Relaxed crystal structures

PbF4 (R-3), relaxed in r2SCAN:
{"group": "R-3", "cell": {"a": 12.329, "c": 5.761}, "sites": [["Pb", "9e", 0.5, 0, 0], ["F", "18f", 0.2239, 0.0401, 0.8941], ["F", "18f", 0.9708, 0.2025, 0.3987]]}

Pb2Cu2F15 (P321), relaxed in r2SCAN:
{"group": "P321", "cell": {"a": 4.847, "c": 12.453}, "sites": [["Pb", "2c", 0, 0, 0.2918], ["Cu", "2d", "1/3", "2/3", 0.0868], ["F", "3e", 0.6333, 0, 0], ["F", "6g", 0.3156, 0.9744, 0.1747], ["F", "6g", 0.3705, 0.3666, 0.3694]]}

PbNiF8 (R-3), relaxed in r2SCAN:
{"group": "R-3", "cell": {"a": 6.176, "c": 10.547}, "sites": [["Pb", "3a", 0, 0, 0], ["Ni", "3b", 0, 0, 0.5], ["F", "18f", 0.2773, 0.8662, 0.0663], ["F", "6c", 0, 0, 0.1842]]}

PbCoF8 (R-3), relaxed in r2SCAN:
{"group": "R-3", "cell": {"a": 6.193, "c": 10.546}, "sites": [["Pb", "3a", 0, 0, 0], ["Co", "3b", 0, 0, 0.5], ["F", "18f", 0.2754, 0.8664, 0.067], ["F", "6c", 0, 0, 0.1846]]}

Pb2Ni2F15 (P1), relaxed in r2SCAN:
{"group": "P1", "cell": {"a": 4.994, "b": 5.059, "c": 11.262, "alpha": 84.31, "beta": 86.62, "gamma": 61.67}, "sites": [["Pb", "1a", 0, 0, 0], ["Pb", "1a", 0.3181, 0.2069, 0.4429], ["Ni", "1a", 0.6386, 0.6071, 0.2297], ["Ni", "1a", 0.9764, 0.8153, 0.647], ["F", "1a", 0.2621, 0.5154, 0.7213], ["F", "1a", 0.2775, 0.8584, 0.5462], ["F", "1a", 0.286, 0.9276, 0.1522], ["F", "1a", 0.3554, 0.6403, 0.9428], ["F", "1a", 0.3587, 0.5541, 0.3371], ["F", "1a", 0.6056, 0.0279, 0.958], ["F", "1a", 0.635, 0.8842, 0.3325], ["F", "1a", 0.672, 0.312, 0.1473], ["F", "1a", 0.6784, 0.146, 0.5472], ["F", "1a", 0.6983, 0.7718, 0.726], ["F", "1a", 0.9291, 0.6486, 0.1473], ["F", "1a", 0.9603, 0.273, 0.3426], ["F", "1a", 0.9705, 0.0658, 0.7402], ["F", "1a", 0.9759, 0.5582, 0.537], ["F", "1a", 0.9857, 0.3834, 0.9322]]}
